Relaxed structures from a DFT study of Cl substituting for Al at the Σ5 (310)[001] symmetric tilt grain boundary in L12 Al3Sc

They can include metastable forms and reference structures, such as a clean host or a free molecule. Learned potentials proposed many of the starting structures, and made any amorphous part.

A bicrystal and its third vector (Al131ClSc44), relaxed in r2SCAN:
176
Lattice="8.1732 0 0 4.0866 12.923 -0.0077 0 -0.0173 29.1888" pbc="T T T"
Al 3.063 8.679 0.649
Al 7.152 8.679 0.649
Al 3.066 2.187 0.863
Al 7.149 2.187 0.863
Al 1.021 0.283 1.243
Al 5.108 0.28 1.245
Al 5.108 6.668 1.208
Al 9.194 6.666 1.211
Al 3.064 4.718 1.863
Al 7.151 4.718 1.863
Sc 7.151 11.264 1.943
Sc 11.238 11.264 1.943
Al 5.108 9.309 2.43
Al 9.194 9.309 2.431
Al 1.021 2.926 2.503
Al 5.108 2.925 2.504
Al 3.064 0.921 3.25
Al 7.152 0.921 3.25
Sc 3.065 7.356 3.216
Sc 7.151 7.356 3.216
Al 5.108 11.909 3.845
Al 9.194 11.908 3.847
Al 5.108 5.431 3.86
Al 9.194 5.432 3.859
Sc 3.065 3.52 4.537
Sc 7.151 3.52 4.537
Al 7.152 9.949 4.485
Al 11.236 9.949 4.485
Al 1.021 1.567 5.148
Al 5.108 1.568 5.146
Al 5.108 8.014 5.145
Al 9.194 8.015 5.145
Al 3.065 6.08 5.816
Al 7.15 6.08 5.816
Sc 7.149 12.549 5.779
Sc 11.24 12.549 5.779
Al 5.108 10.599 6.424
Al 9.194 10.602 6.431
Al 5.108 4.153 6.474
Al 9.194 4.154 6.475
Al 3.064 2.207 7.113
Al 7.151 2.207 7.113
Sc 3.066 8.655 7.101
Sc 7.149 8.655 7.101
Al 1.021 0.274 7.733
Al 5.108 0.279 7.718
Al 5.108 6.718 7.745
Al 9.194 6.719 7.744
Sc 3.064 4.784 8.431
Sc 7.152 4.784 8.431
Al 7.141 11.25 8.351
Al 11.248 11.25 8.351
Al 5.108 9.287 9.03
Al 9.194 9.279 9.029
Al 1.021 2.847 9.076
Al 5.108 2.85 9.078
Sc 3.057 0.9 9.68
Sc 7.158 0.9 9.681
Al 3.062 7.355 9.741
Al 7.154 7.355 9.741
Al 9.194 11.912 10.186
Al 5.108 11.9 10.306
Al 5.108 5.466 10.374
Al 9.194 5.465 10.374
Sc 7.137 9.954 10.887
Sc 11.251 9.954 10.887
Al 3.066 3.441 11.038
Al 7.149 3.441 11.038
Al 1.021 1.516 11.684
Al 5.108 1.522 11.669
Al 5.108 8.05 11.772
Al 9.194 8.068 11.753
Al 7.145 12.48 12.33
Al 11.243 12.48 12.33
Sc 3.061 6.032 12.377
Sc 7.154 6.032 12.377
Al 9.194 10.731 12.56
Al 5.108 4.048 12.717
Al 9.194 4.041 12.722
Al 5.108 10.66 12.803
Sc 3.066 2.224 13.826
Sc 7.149 2.224 13.826
Al 1.021 0.177 14.081
Al 5.108 0.201 14.057
Al 5.108 6.742 14.236
Al 9.194 6.775 14.236
Sc 3.127 8.892 14.155
Sc 7.088 8.892 14.154
Cl 9.194 10.246 14.751
Al 5.107 4.204 15.268
Al 9.194 4.226 15.268
Al 5.108 10.723 15.477
Al 3.052 6.242 15.843
Al 7.164 6.241 15.842
Al 7.128 12.636 15.907
Al 11.261 12.636 15.907
Al 5.108 8.192 16.486
Sc 5.108 1.617 16.55
Sc 1.021 1.653 16.569
Al 9.194 8.108 16.581
Al 3.07 3.583 17.046
Al 7.145 3.583 17.046
Al 7.14 9.998 17.151
Al 11.249 9.998 17.151
Al 9.194 11.916 17.742
Sc 5.108 5.539 17.83
Sc 9.194 5.501 17.862
Al 5.108 11.978 17.894
Al 3.065 0.987 18.47
Al 7.151 0.987 18.47
Al 3.065 7.457 18.482
Al 7.15 7.457 18.482
Al 1.021 2.936 19.115
Al 5.108 2.941 19.101
Sc 9.194 9.381 19.14
Sc 5.108 9.366 19.182
Al 3.068 4.877 19.775
Al 7.147 4.877 19.775
Al 7.15 11.328 19.762
Al 11.239 11.328 19.762
Sc 5.108 0.34 20.388
Sc 1.021 0.358 20.427
Al 5.108 6.806 20.44
Al 9.194 6.809 20.439
Al 3.07 2.291 21.054
Al 7.146 2.291 21.054
Al 3.065 8.739 21.089
Al 7.151 8.739 21.088
Sc 5.108 4.233 21.73
Sc 9.194 4.229 21.73
Al 5.108 10.687 21.729
Al 9.194 10.686 21.717
Al 7.154 12.622 22.347
Al 11.234 12.622 22.347
Al 3.064 6.168 22.366
Al 7.151 6.168 22.366
Al 1.021 1.646 22.993
Al 5.108 1.643 22.982
Sc 5.108 8.104 23.043
Sc 9.194 8.106 23.041
Al 3.064 3.598 23.665
Al 7.151 3.598 23.665
Al 7.151 10.046 23.684
Al 11.238 10.046 23.684
Sc 5.108 11.999 24.289
Sc 9.194 11.997 24.288
Al 5.108 5.533 24.364
Al 9.194 5.533 24.364
Al 3.065 0.992 24.918
Al 7.151 0.992 24.918
Al 3.064 7.425 24.982
Al 7.151 7.425 24.982
Sc 1.021 2.932 25.529
Sc 5.108 2.933 25.527
Al 5.108 9.453 25.631
Al 9.194 9.454 25.63
Al 7.151 11.371 26.266
Al 11.238 11.371 26.266
Al 3.064 4.83 26.381
Al 7.152 4.83 26.381
Al 1.021 0.41 26.935
Al 5.108 0.411 26.934
Sc 5.108 6.87 26.986
Sc 9.194 6.871 26.987
Al 3.065 8.856 27.304
Al 7.151 8.856 27.304
Al 3.065 2.224 27.406
Al 7.15 2.224 27.406
Sc 5.108 10.664 28.416
Sc 9.194 10.662 28.414
Al 7.152 12.705 28.644
Al 11.237 12.705 28.644
Sc 5.108 3.96 28.761
Sc 9.194 3.956 28.763
Al 3.064 6.089 28.809
Al 7.151 6.089 28.809
